Relaxed structures from a DFT study of aniline adsorbed on Si(111), with one CH3 on each top Si atom

They can include metastable forms and reference structures, such as a clean host or a free molecule. Learned potentials proposed many of the starting structures, and made any amorphous part.

A slab (C15H43NSi54), relaxed in r2SCAN+rVV10 with the first 27 atoms held:
113
Lattice="11.531 0 0 -5.7655 9.9862 0 0 0 32" pbc="T T F"
H 1.919 1.111 5
H 5.762 1.111 5
H 9.606 1.111 5
H -0.003 4.44 5
H 3.841 4.44 5
H 7.684 4.44 5
H -1.925 7.769 5
H 1.919 7.769 5
H 5.762 7.769 5
Si 1.922 1.11 6.495
Si 5.766 1.11 6.495
Si 9.609 1.11 6.495
Si 0 4.438 6.495
Si 3.844 4.438 6.495
Si 7.687 4.438 6.495
Si -1.922 7.767 6.495
Si 1.922 7.767 6.495
Si 5.766 7.767 6.495
Si 0 0 7.28
Si 3.844 0 7.28
Si 7.687 0 7.28
Si -1.922 3.329 7.28
Si 1.922 3.329 7.28
Si 5.766 3.329 7.28
Si -3.844 6.657 7.28
Si 0 6.657 7.28
Si 3.844 6.657 7.28
Si 0 0 9.63
Si 3.844 0 9.63
Si -1.921 3.329 9.628
Si 1.922 3.329 9.63
Si 5.765 3.329 9.628
Si -3.843 6.658 9.628
Si 0.002 6.659 9.628
Si 3.841 6.659 9.627
Si 1.922 9.984 9.628
Si 0 2.219 10.416
Si 3.845 2.219 10.416
Si 7.688 2.216 10.409
Si -1.918 5.549 10.409
Si 1.922 5.547 10.417
Si 5.763 5.55 10.407
Si -3.843 8.876 10.416
Si 0.001 8.877 10.418
Si 3.845 8.877 10.417
Si 0 2.219 12.767
Si 3.845 2.216 12.767
Si 7.689 2.215 12.756
Si -1.918 5.548 12.755
Si 1.92 5.545 12.768
Si 5.765 5.546 12.752
Si -3.842 8.874 12.767
Si 0 8.877 12.77
Si 3.844 8.877 12.769
Si 7.69 4.436 13.527
Si 1.922 1.108 13.557
Si 5.77 1.11 13.56
Si 9.609 1.111 13.559
Si -0.002 4.437 13.559
Si 3.847 4.436 13.552
Si -1.921 7.762 13.559
Si 1.923 7.765 13.558
Si 5.767 7.762 13.554
C 7.676 4.459 15.419
C 1.924 1.109 15.464
C 5.778 1.12 15.468
C 9.601 1.12 15.464
C -0.005 4.44 15.465
C 3.858 4.445 15.462
C -1.923 7.759 15.466
C 1.924 7.767 15.465
C 5.771 7.755 15.465
H 8.285 3.662 15.849
H 6.662 4.338 15.804
H 4.26 5.388 15.835
H 8.062 5.403 15.803
H 6.375 6.928 15.844
H 2.534 0.293 15.854
H 6.37 0.29 15.859
H 10.218 0.312 15.862
H 0.912 0.992 15.855
H 4.765 1.023 15.862
H 8.588 0.992 15.851
H 2.328 2.046 15.852
H 6.206 2.047 15.855
H 9.984 2.064 15.856
H 0.6 3.62 15.857
H 4.479 3.635 15.85
H -1.016 4.329 15.862
H 2.848 4.322 15.858
H 0.405 5.375 15.853
H -1.33 6.93 15.859
H 2.529 6.946 15.855
H 4.756 7.643 15.851
H -2.937 7.653 15.855
H 0.911 7.652 15.856
H -1.506 8.689 15.858
H 2.332 8.701 15.854
H 6.181 8.688 15.856
H 4.898 5.032 18.312
H 5.715 6.493 18.302
H 8.149 1.719 18.704
C 8.144 2.803 18.694
H 5.999 2.92 18.679
H -1.239 2.974 18.699
C 6.932 3.475 18.68
C 9.347 3.503 18.691
C -2.216 4.894 18.685
C 6.897 4.875 18.658
H -1.289 5.457 18.687
N 5.686 5.552 18.663
C 8.108 5.576 18.672
H -3.436 6.662 18.663

A slab (C15H43NSi54), relaxed in r2SCAN+rVV10 with the first 27 atoms held:
113
Lattice="11.531 0 0 -5.7655 9.9862 0 0 0 32" pbc="T T F"
H 1.919 1.111 5
H 5.762 1.111 5
H 9.606 1.111 5
H -0.003 4.44 5
H 3.841 4.44 5
H 7.684 4.44 5
H -1.925 7.769 5
H 1.919 7.769 5
H 5.762 7.769 5
Si 1.922 1.11 6.495
Si 5.766 1.11 6.495
Si 9.609 1.11 6.495
Si 0 4.438 6.495
Si 3.844 4.438 6.495
Si 7.687 4.438 6.495
Si -1.922 7.767 6.495
Si 1.922 7.767 6.495
Si 5.766 7.767 6.495
Si 0 0 7.28
Si 3.844 0 7.28
Si 7.687 0 7.28
Si -1.922 3.329 7.28
Si 1.922 3.329 7.28
Si 5.766 3.329 7.28
Si -3.844 6.657 7.28
Si 0 6.657 7.28
Si 3.844 6.657 7.28
Si 0 0 9.629
Si 3.843 0.001 9.63
Si 7.686 0.001 9.629
Si -1.922 3.33 9.628
Si 1.923 3.33 9.627
Si 5.764 3.331 9.628
Si -3.844 6.658 9.63
Si -0.001 6.658 9.63
Si 3.843 6.657 9.629
Si 0.003 2.221 10.41
Si 3.844 2.22 10.414
Si 7.686 2.221 10.41
Si -1.922 5.548 10.416
Si 1.922 5.548 10.416
Si 5.766 5.549 10.418
Si -3.844 8.877 10.417
Si 0 8.877 10.415
Si 3.844 8.875 10.411
Si -0.001 2.218 12.757
Si 3.843 2.218 12.764
Si 7.684 2.219 12.758
Si -1.924 5.546 12.768
Si 1.92 5.548 12.767
Si 5.766 5.549 12.77
Si -3.845 8.877 12.768
Si -0.001 8.876 12.765
Si 3.842 8.876 12.759
Si 9.607 1.11 13.538
Si 1.921 1.111 13.556
Si 5.766 1.11 13.554
Si -0.001 4.435 13.556
Si 3.844 4.438 13.555
Si 7.687 4.434 13.559
Si -1.922 7.767 13.556
Si 1.922 7.768 13.555
Si 5.763 7.77 13.56
C 9.63 1.12 15.433
C 1.933 1.115 15.462
C 5.777 1.113 15.459
C 0.001 4.432 15.464
C 3.846 4.44 15.463
C 7.69 4.429 15.467
C -1.918 7.769 15.464
C 1.926 7.775 15.462
C 5.757 7.776 15.468
H 2.555 0.304 15.844
H 6.396 0.303 15.85
H 10.267 0.325 15.821
H 6.183 2.049 15.847
H 2.336 2.056 15.843
H 10.022 2.065 15.812
H 4.254 5.376 15.849
H 0.93 0.985 15.871
H 4.768 0.991 15.857
H 8.633 0.985 15.857
H 0.606 3.61 15.85
H 4.453 3.621 15.852
H 8.286 3.602 15.858
H -1.012 4.316 15.856
H 2.833 4.326 15.854
H 6.676 4.325 15.858
H 0.41 5.366 15.854
H 8.107 5.361 15.857
H -1.317 6.945 15.853
H 2.53 6.953 15.853
H 6.365 6.958 15.86
H -2.932 7.662 15.854
H 0.912 7.664 15.853
H 4.741 7.658 15.851
H -1.504 8.702 15.851
H 2.336 8.709 15.851
H 6.153 8.715 15.861
N -0.049 0.164 18.502
H 3.63 8.519 18.488
H 1.266 9.198 18.575
C 3.37 9.568 18.591
C 2.04 9.956 18.634
C 10.154 0.539 18.651
C 7.458 1.312 18.741
H 5.931 9.193 18.732
H 6.418 1.611 18.765
C 9.804 1.888 18.77
C 8.47 2.265 18.812
H -0.946 2.641 18.807
H 0.635 0.813 18.856
H 8.217 3.316 18.895

A slab (C15H43NSi54), relaxed in r2SCAN+rVV10 with the first 27 atoms held:
113
Lattice="11.531 0 0 -5.7655 9.9862 0 0 0 32" pbc="T T F"
H 1.919 1.111 5
H 5.762 1.111 5
H 9.606 1.111 5
H -0.003 4.44 5
H 3.841 4.44 5
H 7.684 4.44 5
H -1.925 7.769 5
H 1.919 7.769 5
H 5.762 7.769 5
Si 1.922 1.11 6.495
Si 5.766 1.11 6.495
Si 9.609 1.11 6.495
Si 0 4.438 6.495
Si 3.844 4.438 6.495
Si 7.687 4.438 6.495
Si -1.922 7.767 6.495
Si 1.922 7.767 6.495
Si 5.766 7.767 6.495
Si 0 0 7.28
Si 3.844 0 7.28
Si 7.687 0 7.28
Si -1.922 3.329 7.28
Si 1.922 3.329 7.28
Si 5.766 3.329 7.28
Si -3.844 6.657 7.28
Si 0 6.657 7.28
Si 3.844 6.657 7.28
Si 3.842 0 9.628
Si 7.686 0 9.629
Si 11.529 0 9.629
Si -1.922 3.329 9.627
Si 1.92 3.33 9.628
Si 5.765 3.329 9.629
Si -0.001 6.656 9.629
Si 3.843 6.657 9.63
Si 7.686 6.657 9.629
Si -0.001 2.219 10.414
Si 3.842 2.22 10.41
Si 7.689 2.22 10.411
Si -1.923 5.547 10.415
Si 1.922 5.548 10.417
Si 5.764 5.547 10.416
Si -3.845 8.876 10.414
Si -0.001 8.874 10.411
Si 3.842 8.876 10.417
Si -0.003 2.217 12.764
Si 3.84 2.218 12.758
Si 7.685 2.217 12.758
Si -1.925 5.546 12.765
Si 1.921 5.547 12.768
Si 5.763 5.545 12.768
Si -3.846 8.875 12.763
Si -0.003 8.874 12.759
Si 3.841 8.876 12.768
Si 5.762 1.108 13.54
Si 1.921 1.108 13.552
Si 9.606 1.109 13.557
Si -0.001 4.436 13.554
Si 3.842 4.433 13.559
Si 7.685 4.434 13.556
Si -1.923 7.765 13.552
Si 1.918 7.767 13.559
Si 5.764 7.766 13.555
C 5.783 1.117 15.436
C 1.932 1.112 15.457
C 9.616 1.112 15.464
C 0 4.437 15.462
C 3.845 4.428 15.467
C 7.687 4.431 15.464
C -1.922 7.771 15.458
C 1.911 7.771 15.466
C 5.768 7.768 15.463
H 2.55 0.302 15.849
H 6.417 0.32 15.825
H 10.239 0.301 15.846
H 2.338 2.047 15.845
H 6.176 2.061 15.817
H 10.017 2.053 15.846
H 0.408 5.373 15.849
H -1.317 6.95 15.85
H -2.935 7.659 15.849
H 0.895 7.652 15.849
H -1.514 8.705 15.848
H 6.182 8.701 15.85
H 0.922 0.991 15.855
H 4.785 0.983 15.858
H 8.612 0.98 15.87
H 0.608 3.618 15.851
H 4.44 3.6 15.858
H 8.293 3.61 15.85
H -1.012 4.322 15.853
H 2.83 4.324 15.857
H 6.674 4.313 15.855
H 4.262 5.359 15.857
H 8.094 5.366 15.854
H 6.369 6.944 15.853
H 2.519 6.952 15.857
H 4.754 7.66 15.853
H 2.306 8.709 15.861
H -0.346 8.431 18.448
N 7.548 0.024 18.506
H -2.692 9.17 18.536
C -0.579 9.485 18.57
C -1.9 9.906 18.614
C 6.229 0.428 18.654
C 3.553 1.269 18.746
H 1.972 9.041 18.706
H 2.52 1.593 18.771
C 5.912 1.783 18.798
C 4.588 2.193 18.841
H 8.245 0.644 18.883
H 6.712 2.514 18.854
H 4.364 3.249 18.944

A slab (C15H43NSi54), relaxed in r2SCAN+rVV10 with the first 27 atoms held:
113
Lattice="11.531 0 0 -5.7655 9.9862 0 0 0 32" pbc="T T F"
H 1.919 1.111 5
H 5.762 1.111 5
H 9.606 1.111 5
H -0.003 4.44 5
H 3.841 4.44 5
H 7.684 4.44 5
H -1.925 7.769 5
H 1.919 7.769 5
H 5.762 7.769 5
Si 1.922 1.11 6.495
Si 5.766 1.11 6.495
Si 9.609 1.11 6.495
Si 0 4.438 6.495
Si 3.844 4.438 6.495
Si 7.687 4.438 6.495
Si -1.922 7.767 6.495
Si 1.922 7.767 6.495
Si 5.766 7.767 6.495
Si 0 0 7.28
Si 3.844 0 7.28
Si 7.687 0 7.28
Si -1.922 3.329 7.28
Si 1.922 3.329 7.28
Si 5.766 3.329 7.28
Si -3.844 6.657 7.28
Si 0 6.657 7.28
Si 3.844 6.657 7.28
Si 0 0 9.628
Si 3.843 0.001 9.63
Si 7.686 0 9.628
Si -1.922 3.33 9.628
Si 1.923 3.33 9.628
Si 5.763 3.33 9.628
Si -3.844 6.658 9.63
Si 0 6.658 9.63
Si 3.843 6.655 9.628
Si 0.002 2.22 10.409
Si 3.844 2.219 10.418
Si 7.685 2.22 10.409
Si -1.922 5.548 10.415
Si 1.921 5.548 10.416
Si 5.766 5.548 10.417
Si -3.844 8.878 10.416
Si 0 8.877 10.416
Si 3.843 8.873 10.409
Si 0.001 2.22 12.756
Si 3.844 2.218 12.77
Si 7.687 2.22 12.756
Si -1.922 5.547 12.766
Si 1.921 5.549 12.767
Si 5.768 5.549 12.768
Si -3.845 8.877 12.767
Si 0.001 8.877 12.767
Si 3.844 8.874 12.755
Si 9.61 1.108 13.531
Si 1.919 1.111 13.558
Si 5.769 1.11 13.557
Si 0 4.436 13.556
Si 3.845 4.439 13.556
Si 7.689 4.435 13.557
Si -1.922 7.766 13.555
Si 1.925 7.769 13.556
Si 5.764 7.768 13.558
C 9.6 1.083 15.424
C 1.912 1.116 15.467
C 5.779 1.108 15.466
C 0 4.425 15.463
C 3.848 4.443 15.464
C 7.693 4.428 15.464
C -1.922 7.766 15.462
C 1.926 7.766 15.464
C 5.768 7.772 15.465
H 6.381 0.282 15.849
H 10.206 0.262 15.81
H 8.586 0.948 15.805
H 9.988 2.01 15.85
H 0.619 3.612 15.846
H 4.249 5.383 15.849
H 2.523 6.938 15.849
H 0.91 7.66 15.849
H 2.507 0.289 15.861
H 0.896 1.018 15.855
H 4.766 1.002 15.86
H 2.332 2.046 15.854
H 6.2 2.037 15.856
H 4.46 3.628 15.855
H 8.297 3.607 15.856
H -1.008 4.284 15.856
H 2.836 4.323 15.855
H 6.68 4.316 15.855
H 0.391 5.364 15.858
H 8.104 5.361 15.856
H -1.314 6.948 15.852
H 6.368 6.946 15.852
H -2.936 7.647 15.85
H 4.757 7.677 15.865
H -1.519 8.703 15.852
H 2.348 8.691 15.863
H 6.186 8.705 15.85
N 3.885 8.862 18.562
C 9.616 0.259 18.673
H 7.467 0.381 18.661
H 0.225 0.48 18.681
C 8.396 0.944 18.68
C 10.803 0.999 18.691
C 8.37 2.33 18.681
C -0.765 2.385 18.697
H 7.414 2.842 18.673
H 0.166 2.94 18.701
C 9.551 3.064 18.685
H -2.005 4.147 18.68
H 3.063 8.373 18.879
H 4.741 8.419 18.852
